Relaxed crystal structures

GaBAs2 (I-42d), relaxed in r2SCAN:
{"group": "I-42d", "cell": {"a": 5.27, "c": 10.21}, "sites": [["B", "4a", 0, 0, 0], ["Ga", "4b", 0, 0, 0.5], ["As", "8d", 0.1984, 0.25, 0.125]]}

Ga3BAs4 (I-42m), relaxed in r2SCAN:
{"group": "I-42m", "cell": {"a": 5.454, "c": 10.834}, "sites": [["B", "2a", 0, 0, 0], ["Ga", "2b", 0, 0, 0.5], ["Ga", "4d", 0, 0.5, 0.25], ["As", "8i", 0.222, 0.222, 0.1152]]}

Ga3BAs4 (Pmn21), relaxed in r2SCAN:
{"group": "Pmn2_1", "cell": {"a": 7.67, "b": 6.63, "c": 6.335}, "sites": [["B", "2a", 0, 0.8285, 0], ["Ga", "2a", 0, 0.154, 0.5011], ["Ga", "4b", 0.2478, 0.327, 0.0023], ["As", "2a", 0, 0.8222, 0.3336], ["As", "2a", 0, 0.1253, 0.8888], ["As", "4b", 0.2244, 0.6789, 0.8886]]}

GaBAs2 (Pna21), relaxed in r2SCAN:
{"group": "Pna2_1", "cell": {"a": 6.311, "b": 7.396, "c": 6.075}, "sites": [["B", "4a", 0.07, 0.127, 0], ["Ga", "4a", 0.0861, 0.6235, 1.0023], ["As", "4a", 0.0611, 0.1005, 0.3483], ["As", "4a", 0.1115, 0.6488, 0.4014]]}

Ga2BAs3 (Cmc21), relaxed in r2SCAN:
{"group": "Cmc2_1", "cell": {"a": 11.359, "b": 6.552, "c": 6.215}, "sites": [["B", "4a", 0, 0.1494, 0.5], ["Ga", "8b", 0.1611, 0.3336, 0.0055], ["As", "8b", 0.1487, 0.3082, 0.3965], ["As", "4a", 0, 0.1357, 0.8462]]}

BeGa2SiAs4 (I-4), relaxed in r2SCAN:
{"group": "I-4", "cell": {"a": 5.501, "c": 10.956}, "sites": [["Be", "2a", 0, 0, 0], ["Si", "2c", 0, 0.5, 0.25], ["Ga", "2b", 0, 0, 0.5], ["Ga", "2d", 0, 0.5, 0.75], ["As", "8g", 0.2284, 0.2426, 0.1203]]}

Ga2BAs3 (Cc), relaxed in r2SCAN:
{"group": "Cc", "cell": {"a": 6.559, "b": 11.449, "c": 6.511, "beta": 108.68}, "sites": [["B", "4a", 0, 0.0746, 0], ["Ga", "4a", -0.0021, 0.4123, -0.0052], ["Ga", "4a", -0.0027, 0.755, -0.0051], ["As", "4a", 0.3375, 0.0827, 0.1028], ["As", "4a", 0.8836, 0.2263, 0.1052], ["As", "4a", 0.8938, 0.9325, 0.149]]}

Ga2BAs3 (P42/mnm), relaxed in r2SCAN:
{"group": "P4_2/mnm", "cell": {"a": 6.543, "c": 11.422}, "sites": [["B", "4f", 0.1661, 0.1661, 0], ["Ga", "8j", 0.177, 0.177, 0.3364], ["As", "4g", 0.1569, 0.8431, 0], ["As", "8j", 0.2991, 0.2991, 0.1479]]}
